Relaxed point defects in Ba3H2As4O14 (C2/c)

Each is one defect in a periodic cell, named by the atoms that it adds and removes. Nearby atoms may have rearranged, and its site needn't be the most stable one. Unless it was free, the lattice is the bulk crystal's, which may come from another functional.

Ba in place of one O atom (As24Ba19H12O83, charge -2), loosely relaxed in r2SCAN:
138
Lattice="-12.057 0 0.0506 -6.0285 12.5416 0.0253 4.0553 0 -13.8091" pbc="T T T"
O -0.458 6.315 -13.698
O -6.507 2.11 -13.62
O -6.492 10.58 -13.544
As -2.19 10.683 -13.467
As -7.981 6.497 -13.367
O -9.327 10.497 -13.263
O 2.735 2.18 -13.246
As -1.988 2.359 -13.156
O -3.273 6.295 -13.163
Ba -5.008 8.41 -13.081
Ba 1.072 4.316 -12.988
Ba -11.052 12.527 -12.951
O -8.017 4.97 -12.377
O -2.656 9.434 -12.404
O -14.113 12.054 -12.364
O -1.993 0.758 -12.257
O -7.672 7.786 -12.344
O -1.724 3.609 -12.073
O 0.73 0.457 -11.799
O -10.614 8.099 -11.777
O -5.37 4.633 -11.694
As -12.268 8.383 -11.506
As -0.773 0.309 -11.091
As -6.904 4.683 -11.031
O -5.803 1.162 -10.627
O -10.748 5.571 -10.586
O -0.78 6.986 -10.552
O -4.984 9.874 -10.625
Ba -9.118 1.363 -10.513
H -11.99 6.413 -10.51
H -5.764 10.481 -10.462
H -6.205 2.048 -10.412
O -5.168 7.25 -10.436
O -7.37 3.229 -10.303
Ba -3.04 5.388 -10.273
O -10.654 11.415 -10.327
O -7.171 11.395 -10.338
H -6.046 6.77 -10.171
Ba -8.798 9.006 -10.16
H -11.522 10.189 -10.069
Ba -2.393 10.625 -10.136
O 1.102 2.971 -10.014
H -0.145 2.158 -9.883
O -7.141 5.86 -9.854
O -12.133 9.39 -9.908
O -0.926 1.49 -9.83
As -5.327 0.025 -9.303
As -11.148 4.531 -9.346
O -3.211 8.242 -9.272
As -4.896 8.621 -9.329
O -3.832 0.849 -8.71
O -0.61 4.775 -8.74
O -6.465 8.668 -8.666
O -4.23 3.643 -8.508
O -4.253 12.005 -8.519
O -10.164 7.617 -8.186
O -9.975 4.777 -8.044
As -4.011 2.246 -7.599
Ba -7.023 4.173 -7.594
Ba -12.97 8.076 -7.618
As -4.196 10.533 -7.566
Ba -7.056 12.471 -7.549
O -8.664 1.95 -7.431
O -8.746 10.347 -7.378
O -2.631 6.064 -7.189
As -9.958 6.348 -7.115
O -14.572 10.426 -7.087
O -5.458 6.241 -7.009
O -11.571 10.3 -6.962
O 0.561 1.981 -6.945
O -5.433 1.973 -6.729
O -2.578 2.106 -6.74
O -8.453 6.201 -6.413
As -9.936 1.859 -6.328
As -10.038 10.2 -6.315
Ba -0.938 4.144 -6.156
As -4.005 6.015 -6.233
O -5.24 10.747 -6.209
O -11.279 6.282 -6.071
Ba -6.933 8.461 -6.112
Ba -13.078 12.465 -6.128
O -9.971 3.444 -5.382
O -4.044 7.642 -5.358
O -10.125 11.815 -5.414
O -9.588 0.69 -5.174
O -9.706 9.01 -5.187
O -3.85 4.8 -5.095
O -7.244 3.779 -4.867
O -13.338 8.059 -4.885
O -7.396 12.19 -4.858
As -2.788 8.11 -4.252
As -8.765 3.896 -4.213
As -8.928 12.263 -4.23
O -1.181 2.684 -3.831
O -7.092 6.877 -3.824
O -13.199 11.04 -3.797
H -1.953 2.05 -3.709
H -7.861 6.236 -3.718
H -13.983 10.407 -3.666
O -3.334 1.153 -3.506
O -9.212 5.317 -3.457
O -15.29 9.543 -3.459
O -6.833 1.129 -3.395
O -12.911 5.312 -3.373
Ba -11.05 7.416 -3.365
O -6.823 9.514 -3.439
Ba -5.081 11.661 -3.424
Ba -5.091 3.301 -3.233
H -8.179 2.032 -3.085
H -2.122 6.258 -3.11
O -2.859 6.935 -2.97
H -8.306 10.47 -3.001
O -9.098 11.072 -2.972
O -8.884 2.728 -2.919
As -1.26 3.917 -2.596
As -7.251 8.129 -2.617
As -13.285 12.27 -2.563
O -8.769 8.019 -1.962
O -2.748 3.809 -1.876
O -14.79 12.195 -1.873
O -0.363 0.807 -1.63
O -6.407 4.938 -1.527
O -12.263 9.097 -1.524
O -12.003 11.902 -1.451
O -12.031 3.557 -1.434
O -6.038 7.747 -1.425
O -7.492 10.701 -0.785
Ba -3.073 0.203 -0.697
Ba -9.082 4.298 -0.57
O -10.736 6.375 -0.624
Ba -15.012 8.52 -0.646
As -12.087 2 -0.459
As -6.073 6.192 -0.461
O -4.772 2.301 -0.449
As -12.041 10.361 -0.442
O -16.777 10.56 -0.352
O -13.52 6.309 -0.301
O -7.561 2.176 -0.017

Ba in place of one O atom (As24Ba19H12O83, charge +3, atomic moments summing to 0.8 μB), loosely relaxed in r2SCAN:
138
Lattice="-12.057 0 0.0506 -6.0285 12.5416 0.0253 4.0553 0 -13.8091" pbc="T T T"
O -6.369 2.147 -13.736
O -6.498 10.516 -13.71
O -0.378 6.373 -13.465
As -2.008 2.363 -13.374
As -1.917 10.715 -13.352
As -8.005 6.523 -13.319
O -9.309 10.418 -13.25
O 2.813 2.043 -13.073
O -3.197 6.344 -13.15
Ba -4.953 8.415 -13.06
Ba 1.059 4.172 -13.021
Ba -10.916 12.517 -13.05
O -2.081 0.814 -12.38
O -1.751 3.614 -12.287
O -8.033 4.971 -12.334
O -1.968 9.181 -12.341
O -13.691 12 -12.254
O -7.759 7.789 -12.248
O 0.665 0.509 -11.867
O -5.263 4.689 -11.863
O -11.296 8.86 -11.747
As -0.855 0.403 -11.206
As -6.782 4.574 -11.206
As -12.821 8.759 -11.102
O -4.992 1.618 -10.803
H -5.773 2.247 -10.727
O -5.095 10.008 -10.749
O -11.076 5.775 -10.644
H -11.863 6.401 -10.567
H -5.89 10.622 -10.644
O -7.181 3.119 -10.478
O -1.176 7.328 -10.386
O -7.275 11.498 -10.437
Ba -9.065 0.879 -10.336
O 1.213 3.099 -10.296
Ba -2.994 5.159 -10.32
O -4.797 7.34 -10.319
Ba -9.006 9.315 -10.293
O -10.829 11.511 -10.283
H -0.208 2.208 -10.021
H -6.133 6.415 -10.043
H -12.201 10.604 -9.962
O -0.98 1.578 -9.923
O -6.872 5.739 -9.908
O -12.952 9.95 -9.83
As -5.181 0.41 -9.559
As -11.243 4.511 -9.455
As -5.196 8.76 -9.533
O -6.707 0.57 -8.913
O -0.689 4.655 -8.822
O -6.694 8.84 -8.829
O -4.239 3.514 -8.408
O -3.948 9.118 -8.372
O -4.004 0.719 -8.313
O -9.982 4.813 -8.27
O -4.272 11.931 -8.313
O -9.811 7.629 -8.195
Ba -6.943 3.928 -7.834
Ba -13.175 8.25 -7.555
Ba -7.076 12.44 -7.603
O -2.831 6.158 -7.441
O -8.718 10.334 -7.394
As -4.015 2.26 -7.313
As -4.025 10.607 -7.313
O -8.671 1.954 -7.231
O 0.501 2.076 -7.189
As -10.011 6.294 -7.235
O -11.524 10.262 -7.017
O -5.644 6.055 -6.92
O -2.525 2.039 -6.604
O -14.583 10.412 -6.558
As -10.101 1.87 -6.369
O -5.366 2.185 -6.303
O -8.603 5.867 -6.325
As -4.083 5.986 -6.337
O -11.393 6.304 -6.305
As -10.006 10.167 -6.336
O -5.337 10.417 -6.274
Ba -12.911 12.446 -6.281
Ba -1.064 4.224 -6.185
Ba -7.066 8.306 -6.221
O -4.124 7.551 -5.365
O -10.09 11.757 -5.388
O -10.148 3.405 -5.338
O -3.713 4.767 -5.243
O -9.698 8.944 -5.228
O -10.018 0.7 -5.144
O -13.404 7.793 -4.89
O -7.333 12.066 -4.895
As -8.679 4.284 -4.816
As -2.843 7.923 -4.244
As -8.854 12.197 -4.239
O -13.265 10.966 -3.887
H -7.337 1.937 -3.823
O -0.98 2.633 -3.765
O -7.841 3.046 -3.823
O -7.068 6.655 -3.777
H -1.746 1.971 -3.699
H -14.02 10.292 -3.73
O -6.662 0.986 -3.642
H -7.898 6.119 -3.611
O -3.166 1.107 -3.503
O -9.306 5.207 -3.542
Ba -5.138 11.187 -3.53
Ba -11.078 7.451 -3.359
O -6.931 9.317 -3.442
O -15.259 9.382 -3.445
Ba -4.952 3.31 -3.295
O -12.877 5.28 -3.314
H -8.33 10.297 -3.109
H -2.198 6.151 -3.046
O -9.001 11.016 -2.957
Ba -10.215 2.055 -2.9
O -2.982 6.769 -2.95
As -13.309 12.222 -2.714
As -1.226 3.889 -2.55
As -7.197 7.917 -2.575
O -14.861 12.432 -2.136
O -2.725 3.715 -1.88
O -8.682 7.736 -1.859
O -12.37 9.066 -1.603
O -0.214 0.78 -1.544
O -12.155 11.897 -1.486
O -6.182 4.908 -1.414
O -5.897 7.681 -1.443
O -12.047 3.518 -1.326
Ba -3.049 0.118 -0.713
O -4.739 2.215 -0.589
Ba -8.843 4.566 -0.636
O -10.75 6.418 -0.558
Ba -15.06 8.448 -0.61
O -16.746 10.588 -0.574
As -12.083 10.302 -0.513
As -5.925 6.189 -0.36
As -12.043 1.948 -0.295
O -7.557 2.207 -0.309
O -13.559 6.292 -0.202
O -7.493 10.55 -0.208

Ba in place of one O atom (As24Ba19H12O83, charge -1, atomic moments summing to 0.8 μB), loosely relaxed in r2SCAN:
138
Lattice="-12.057 0 0.0506 -6.0285 12.5416 0.0253 4.0553 0 -13.8091" pbc="T T T"
O -3.504 2.115 -13.741
O -0.459 6.33 -13.739
O 2.618 2.262 -13.601
O -6.633 2.146 -13.533
O -6.456 10.555 -13.51
As -2.211 10.7 -13.472
As -7.956 6.444 -13.269
As -1.941 2.297 -13.187
O -3.256 6.264 -13.213
Ba -4.991 8.364 -13.159
O -9.283 10.482 -13.166
Ba 0.972 4.315 -13.086
Ba -11.08 12.488 -12.85
O -2.15 12.194 -12.614
O -1.835 0.716 -12.29
O -7.937 4.888 -12.258
O -2.805 9.616 -12.304
O -7.662 7.715 -12.222
O -1.638 3.557 -12.121
O 0.893 0.336 -11.74
O -5.208 4.581 -11.736
O -10.876 8.357 -11.682
As -12.571 8.343 -11.468
As -0.646 0.292 -11.086
Ba -8.844 1.696 -11.128
As -6.705 4.636 -11.034
O -5.178 9.844 -10.774
O -10.858 5.569 -10.648
H -5.97 10.45 -10.555
O -4.918 7.155 -10.544
O -6.148 0.902 -10.428
H -11.96 6.456 -10.385
Ba -2.882 5.228 -10.317
O -0.773 7.027 -10.285
O -10.627 11.335 -10.253
O -7.157 11.409 -10.335
H -6.206 1.866 -10.209
Ba -8.9 9.154 -10.214
H -11.804 10.199 -10.162
O 1.27 2.945 -10.079
O -7.142 3.292 -10.14
H -6.126 6.516 -10.076
O -12.622 9.632 -10.06
Ba -2.783 11.046 -10.149
H 0.042 2.115 -9.896
O -6.916 5.878 -9.859
O -0.777 1.488 -9.847
As -5.001 8.543 -9.594
As -11.128 4.476 -9.407
As -11.297 12.421 -9.124
O -3.461 8.774 -8.952
O -3.837 0.957 -8.874
O -0.607 4.563 -8.813
O -6.399 8.687 -8.695
O -4.203 3.708 -8.537
O -10.178 7.669 -8.278
O -4.539 11.709 -8.298
O -9.958 4.821 -8.131
As -3.977 2.286 -7.675
Ba -13.018 8.22 -7.631
Ba -7.03 4.158 -7.505
Ba -7.06 12.47 -7.533
O -8.735 10.345 -7.4
O -8.625 1.905 -7.332
O -2.639 6.146 -7.312
As -9.98 6.4 -7.205
As -4.165 10.492 -7.136
O 0.584 1.959 -6.956
O -5.464 6.227 -6.981
O -11.551 10.301 -6.932
O -5.381 2.002 -6.78
O -2.545 2.114 -6.828
O -14.533 10.588 -6.808
O -8.481 6.245 -6.488
As -9.936 1.829 -6.279
As -3.964 6.04 -6.289
As -10.01 10.197 -6.315
Ba -0.928 4.168 -6.228
O -11.309 6.328 -6.175
Ba -6.93 8.42 -6.129
Ba -6.957 0.017 -6.022
O -5.28 10.721 -5.853
O -9.99 3.438 -5.363
O -4.019 7.636 -5.353
O -10.084 11.83 -5.446
O -3.737 4.805 -5.181
O -9.669 9.008 -5.191
O -9.619 0.67 -5.109
O -13.333 8.069 -4.879
O -7.371 12.248 -4.853
O -7.266 3.741 -4.828
As -8.793 3.864 -4.181
As -2.775 8.104 -4.229
As -8.905 12.279 -4.243
O -1.215 2.711 -3.915
H -1.974 2.072 -3.762
O -7.105 6.845 -3.841
H -7.869 6.202 -3.721
O -13.199 11.046 -3.722
H -13.979 10.406 -3.61
O -3.347 1.15 -3.502
O -12.861 5.344 -3.462
O -6.866 9.487 -3.503
O -9.221 5.295 -3.433
Ba -11.051 7.433 -3.41
O -15.275 9.521 -3.407
O -6.84 1.13 -3.302
Ba -5.044 3.313 -3.298
Ba -5.071 11.607 -3.337
H -2.119 6.246 -3.132
H -8.295 10.445 -3.079
H -8.181 2.012 -3.043
O -9.078 11.061 -3.011
O -8.911 2.691 -2.894
O -2.837 6.924 -2.95
As -1.236 3.956 -2.699
As -7.277 8.115 -2.656
As -13.289 12.262 -2.478
O -2.716 3.925 -1.96
O -8.793 7.985 -1.999
O -0.272 0.8 -1.778
O -14.779 12.172 -1.758
O -11.952 3.563 -1.596
O -6.367 4.919 -1.574
O -6.058 7.753 -1.46
O -12.246 9.068 -1.443
O -11.99 11.884 -1.387
O -7.388 10.633 -0.912
Ba -3.055 0.121 -0.731
As -12.079 2.027 -0.642
Ba -9.029 4.269 -0.609
Ba -14.979 8.509 -0.571
O -4.769 2.26 -0.53
As -6.065 6.193 -0.523
O -10.73 6.315 -0.538
As -12.02 10.349 -0.38
O -16.736 10.479 -0.173
O -13.515 6.265 -0.15

H in place of one O atom (As24Ba18H13O83, charge +1), loosely relaxed in r2SCAN:
138
Lattice="-12.057 0 0.0506 -6.0285 12.5416 0.0253 4.0553 0 -13.8091" pbc="T T T"
O -6.502 10.462 -13.701
O -6.415 2.082 -13.618
O -0.433 6.243 -13.571
O 2.822 2.038 -13.257
As -1.952 2.344 -13.338
O -9.32 10.368 -13.286
As -1.929 10.682 -13.319
O -3.252 6.222 -13.17
As -7.982 6.508 -13.197
Ba 1.121 4.129 -13.051
Ba -4.939 8.354 -13.078
Ba -10.938 12.506 -13.06
O -2.006 0.784 -12.36
O -1.977 9.124 -12.34
O -1.691 3.585 -12.243
O -8.034 4.954 -12.212
O -13.695 11.932 -12.19
O -7.702 7.766 -12.128
O 0.729 0.482 -11.848
O -11.302 8.805 -11.763
O -5.296 4.625 -11.736
As -0.788 0.382 -11.182
As -6.805 4.542 -11.052
As -12.823 8.723 -11.106
O -5.083 1.575 -10.784
O -5.111 9.939 -10.774
O -11.098 5.757 -10.722
H -5.876 10.585 -10.652
H -5.836 2.222 -10.642
H -11.865 6.397 -10.61
O -1.197 7.3 -10.394
O -7.233 11.489 -10.408
Ba -9.02 0.942 -10.323
O -7.227 3.113 -10.298
O 1.235 3.117 -10.289
Ba -2.991 5.144 -10.313
O -4.807 7.298 -10.277
Ba -9.034 9.312 -10.27
O -10.795 11.483 -10.28
H -0.15 2.219 -10.024
H -12.193 10.578 -9.983
O -0.913 1.573 -9.915
H -6.149 6.39 -9.929
O -6.896 5.73 -9.78
O -12.94 9.924 -9.847
As -5.207 0.359 -9.542
As -11.224 4.548 -9.473
As -5.216 8.73 -9.523
O -6.73 0.424 -8.89
O -0.681 4.655 -8.853
O -6.716 8.828 -8.823
O -4.329 3.565 -8.453
O -10.309 7.721 -8.39
O -3.977 9.109 -8.361
O -4.303 11.914 -8.444
O -4.019 0.751 -8.333
O -9.995 4.919 -8.299
Ba -13.098 8.276 -7.558
Ba -7.107 12.461 -7.601
O -8.758 1.944 -7.461
Ba -7.13 4.093 -7.514
As -4.048 2.32 -7.367
O -2.755 6.177 -7.42
O -8.749 10.345 -7.425
As -4.016 10.655 -7.374
As -10.034 6.473 -7.307
O 0.478 2.008 -7.099
O -11.552 10.367 -7.004
O -5.565 6.164 -6.913
O -2.531 2.131 -6.706
O -14.555 10.477 -6.663
O -8.519 6.286 -6.638
As -10.056 1.855 -6.404
O -5.351 2.221 -6.304
As -4.015 6.048 -6.319
O -11.335 6.346 -6.252
As -10.029 10.214 -6.348
O -5.3 10.541 -6.298
Ba -6.948 0.01 -6.249
Ba -0.975 4.235 -6.206
Ba -6.986 8.415 -6.146
O -10.053 3.483 -5.499
O -4.044 7.619 -5.361
O -10.077 11.783 -5.375
O -9.722 8.983 -5.253
O -9.744 0.746 -5.181
O -3.673 4.823 -5.223
O -13.341 7.949 -4.87
O -7.326 12.071 -4.919
O -7.574 3.066 -4.399
As -2.785 8.023 -4.228
As -8.83 12.183 -4.228
As -9.171 3.527 -4.019
H -7.242 1.995 -3.909
O -1.038 2.628 -3.899
O -7.108 6.691 -3.854
O -13.307 11.079 -3.863
H -1.788 1.969 -3.765
H -7.828 6.02 -3.702
H -14.04 10.39 -3.69
O -6.616 1.073 -3.501
O -3.171 1.08 -3.484
O -12.796 5.258 -3.372
Ba -11.02 7.394 -3.415
O -6.832 9.347 -3.405
O -15.27 9.444 -3.401
Ba -5.062 11.537 -3.441
Ba -4.869 3.313 -3.315
O -9.232 5.051 -3.349
H -9.762 2.501 -3.092
H -2.117 6.172 -3.111
H -8.218 10.305 -3.106
O -2.874 6.816 -2.97
O -8.935 10.989 -2.959
As -1.128 3.835 -2.641
As -7.217 7.926 -2.617
As -13.326 12.302 -2.64
O -14.847 12.477 -2.019
O -2.617 3.741 -1.919
O -8.72 7.813 -1.926
O -0.231 0.654 -1.592
O -12.348 9.037 -1.635
O -11.919 3.44 -1.467
O -6.299 4.808 -1.483
O -5.97 7.588 -1.452
O -12.119 11.871 -1.479
Ba -3.01 0.095 -0.706
O -4.694 2.218 -0.571
Ba -15.111 8.407 -0.615
As -11.994 1.893 -0.452
Ba -9.035 4.329 -0.538
As -12.079 10.272 -0.537
O -16.752 10.552 -0.531
As -6.007 6.069 -0.414
O -10.741 6.385 -0.449
O -7.511 2.165 -0.229
O -7.51 10.517 -0.161
O -13.547 6.326 -0.067

H in place of one Ba atom (As24Ba17H13O84, charge -1), loosely relaxed in r2SCAN:
138
Lattice="-12.057 0 0.0506 -6.0285 12.5416 0.0253 4.0553 0 -13.8091" pbc="T T T"
O -6.458 2.015 -13.696
O -6.485 10.372 -13.659
O -0.443 6.22 -13.643
O 2.767 2.01 -13.293
As -1.965 2.306 -13.278
As -1.971 10.682 -13.269
O -3.259 6.179 -13.219
As -7.999 6.48 -13.194
O -9.293 10.353 -13.242
Ba 1.101 4.119 -13.065
Ba -4.947 8.276 -13.036
Ba -10.961 12.471 -13.032
O -1.992 0.738 -12.312
O -2.011 9.128 -12.282
O -1.673 3.549 -12.193
O -8.054 4.951 -12.212
O -7.697 7.744 -12.129
O -13.73 11.934 -12.147
O 0.752 0.445 -11.818
O -5.312 4.66 -11.799
O -11.317 8.797 -11.788
As -0.759 0.354 -11.141
As -6.801 4.479 -11.073
As -12.82 8.732 -11.088
O -5.022 1.582 -10.77
O -5.105 9.88 -10.754
H -5.865 2.179 -10.717
O -11.134 5.752 -10.747
O -7.186 2.947 -10.569
H -11.884 6.404 -10.616
H -5.843 10.552 -10.616
O -1.201 7.316 -10.366
O -7.207 11.464 -10.362
O 1.22 3.127 -10.293
Ba -3.018 5.096 -10.32
Ba -9.02 9.304 -10.28
Ba -9.008 1.001 -10.196
O -4.786 7.257 -10.228
O -10.738 11.493 -10.238
H -0.126 2.22 -10.016
H -12.123 10.595 -9.97
O -0.878 1.557 -9.888
H -6.212 6.265 -9.885
O -12.885 9.947 -9.841
O -6.917 5.585 -9.744
As -5.14 0.389 -9.509
As -11.24 4.559 -9.476
As -5.207 8.689 -9.486
O -6.667 0.394 -8.872
O -0.712 4.635 -8.882
O -6.714 8.79 -8.796
O -10.367 7.737 -8.463
O -4.38 11.857 -8.484
O -3.933 0.811 -8.335
O -4.142 3.664 -8.253
O -10.048 4.946 -8.289
O -3.984 9.084 -8.31
Ba -13.083 8.331 -7.561
Ba -7.059 12.486 -7.575
O -8.772 1.867 -7.523
O -2.775 6.214 -7.498
O -8.769 10.377 -7.389
As -4.016 10.668 -7.363
As -3.932 2.335 -7.262
As -10.039 6.512 -7.349
H -5.997 5.228 -7.193
O 0.505 2.029 -7.042
O -5.574 6.097 -6.986
O -11.582 10.445 -6.98
O -2.38 2.091 -6.685
O -14.531 10.545 -6.698
O -8.553 6.443 -6.637
As -9.998 1.875 -6.396
As -3.954 5.954 -6.362
O -11.362 6.423 -6.299
As -10.066 10.28 -6.321
O -5.274 10.53 -6.256
Ba -6.987 0.218 -6.207
Ba -0.844 4.212 -6.21
O -5.116 2.099 -6.117
Ba -7.047 8.48 -6.121
O -10.007 3.463 -5.471
O -4.131 7.497 -5.428
O -3.627 4.74 -5.284
O -10.087 11.829 -5.347
O -9.733 0.679 -5.24
O -9.766 9.05 -5.221
O -7.233 3.751 -4.933
O -13.436 7.863 -4.925
O -7.336 12.058 -4.894
As -8.757 3.88 -4.328
As -2.877 7.965 -4.279
As -8.836 12.196 -4.2
O -1.1 2.658 -3.901
O -7.114 6.835 -3.874
O -13.176 10.996 -3.915
H -1.846 1.995 -3.771
H -7.894 6.185 -3.786
H -13.923 10.35 -3.81
O -9.217 5.304 -3.564
O -3.185 1.085 -3.451
Ba -11.045 7.397 -3.455
O -15.365 9.401 -3.507
Ba -5.01 11.615 -3.464
O -6.815 1.066 -3.388
Ba -5.039 3.194 -3.447
O -12.863 5.287 -3.348
O -6.838 9.455 -3.34
H -8.233 2.02 -3.134
H -2.179 6.152 -3.124
H -8.203 10.351 -3.054
O -8.942 2.707 -3.028
O -2.961 6.782 -3.003
O -8.96 11.001 -2.936
As -1.213 3.853 -2.64
As -7.24 8.011 -2.6
As -13.267 12.173 -2.627
O -2.718 3.766 -1.953
O -8.749 7.902 -1.919
O -14.763 12.061 -1.919
O -0.316 0.637 -1.637
O -6.329 4.811 -1.564
O -12.376 8.976 -1.593
O -12.014 11.767 -1.488
O -12.02 3.453 -1.449
O -5.995 7.615 -1.449
Ba -3.049 0.064 -0.677
Ba -9.095 4.253 -0.709
Ba -15.117 8.422 -0.661
As -12.056 1.873 -0.496
O -4.733 2.177 -0.54
As -6.024 6.049 -0.478
O -10.768 6.358 -0.461
As -12.064 10.214 -0.506
O -16.79 10.54 -0.473
O -7.544 2.137 -0.12
O -13.575 6.336 -0.056
O -7.551 10.498 -0.108

H in place of one As atom (As23Ba18H13O84, charge -4), loosely relaxed in r2SCAN:
138
Lattice="-12.057 0 0.0506 -6.0285 12.5416 0.0253 4.0553 0 -13.8091" pbc="T T T"
O -6.483 10.371 -13.702
O -6.497 2.03 -13.636
O -0.475 6.257 -13.625
O 2.728 2.034 -13.259
As -1.981 2.217 -13.314
As -7.988 6.432 -13.257
O -9.305 10.342 -13.311
O -3.284 6.211 -13.24
As -1.933 10.664 -13.244
Ba -4.958 8.304 -13.03
Ba -10.961 12.473 -13.047
Ba 1.037 4.131 -12.902
O -1.981 0.613 -12.444
O -7.985 4.867 -12.316
O -1.932 9.09 -12.325
O -1.779 3.483 -12.24
O -7.722 7.705 -12.198
O -13.687 11.907 -12.114
O 0.747 0.24 -11.878
O -5.251 4.486 -11.85
O -11.263 8.695 -11.763
As -0.781 0.193 -11.202
As -6.752 4.445 -11.138
As -12.779 8.653 -11.081
O -5.067 1.523 -10.781
H -5.875 2.135 -10.658
O -4.941 9.807 -10.695
H -5.737 10.405 -10.61
O -11.069 5.272 -10.474
O -7.214 11.255 -10.507
O 1.035 2.847 -10.416
O -7.196 2.996 -10.43
O -4.94 7.14 -10.431
Ba -2.94 5.129 -10.323
O -1.286 7.314 -10.347
O -10.644 11.459 -10.279
H 0.194 2.165 -10.244
H -11.551 6.079 -10.224
Ba -8.931 9.218 -10.232
Ba -9.073 0.8 -10.059
H -6.008 6.372 -10.135
O -0.912 1.385 -10.021
H -12.048 10.532 -10.014
O -6.826 5.654 -9.922
O -12.83 9.924 -9.885
As -5.107 0.316 -9.524
As -5.065 8.549 -9.446
As 0.654 4.019 -9.106
O -6.626 0.293 -8.879
O -6.631 8.685 -8.859
O -0.846 4.771 -8.818
O -10.4 7.695 -8.597
O -4.314 3.575 -8.524
O -3.823 8.658 -8.376
O -3.925 0.791 -8.338
O -10.046 4.876 -8.164
O -4.381 11.98 -8.179
O 0.532 2.761 -7.914
O -8.555 1.914 -7.705
Ba -0.841 0.245 -7.598
Ba -7.263 4.168 -7.578
Ba -13.278 8.383 -7.57
H -9.451 2.069 -7.356
As -4 2.383 -7.396
As -10.105 6.504 -7.443
O -8.66 10.486 -7.426
O -2.691 6.123 -7.251
O -11.49 10.44 -7.052
O -5.54 6.14 -6.91
O -8.562 6.49 -6.792
O -2.494 2.248 -6.698
O -14.525 10.504 -6.657
As -3.941 11.328 -6.664
As -9.972 10.33 -6.384
O -5.296 2.272 -6.334
O -11.349 6.567 -6.299
Ba -7.066 0.229 -6.213
Ba -0.817 4.302 -6.151
As -4.02 6.025 -6.246
Ba -6.879 8.455 -6.205
O -5.31 10.523 -6.054
O -9.71 0.015 -5.46
O -10.054 11.9 -5.404
O -4.085 7.61 -5.293
O -10.397 3.758 -5.178
O -9.658 9.135 -5.247
O -3.752 4.829 -5.101
O -7.515 3.69 -4.926
O -7.316 12.342 -4.9
O -13.373 7.969 -4.846
As -9.043 3.884 -4.262
As -2.818 8.06 -4.201
As -8.835 12.318 -4.244
O -7.228 6.84 -3.863
O -13.142 11.029 -3.894
O -1.202 2.732 -3.844
H -13.918 10.402 -3.792
H -1.974 2.101 -3.717
H -8.04 6.085 -3.631
Ba -10.982 7.428 -3.55
O -3.298 1.158 -3.459
O -6.839 1.119 -3.395
Ba -5.129 3.275 -3.438
O -15.284 9.493 -3.393
O -6.837 9.486 -3.363
Ba -5.062 11.617 -3.398
O -9.076 5.337 -3.323
O -12.866 5.352 -3.244
H -8.144 10.414 -3.156
H -8.314 2.059 -3.099
O -9.097 2.652 -2.974
H -2.113 6.235 -3.045
O -8.881 11.092 -3.003
O -2.887 6.877 -2.922
As -1.266 3.916 -2.57
As -7.28 8.04 -2.641
As -13.272 12.221 -2.635
O -2.764 3.824 -1.87
O -8.777 8.026 -1.918
O -14.764 12.115 -1.92
O -0.344 0.666 -1.592
O -6.321 4.835 -1.558
O -12.345 8.979 -1.643
O -6.027 7.644 -1.472
O -12.011 11.792 -1.506
O -12.047 3.47 -1.416
Ba -3.043 0.073 -0.688
Ba -9.062 4.228 -0.689
O -4.73 2.172 -0.561
Ba -15.1 8.42 -0.621
As -12.058 10.222 -0.555
As -12.09 1.908 -0.454
As -6.044 6.098 -0.493
O -10.75 6.341 -0.517
O -16.763 10.558 -0.473
O -7.541 2.055 -0.216
O -13.577 6.279 -0.084
O -7.512 10.507 -0.092
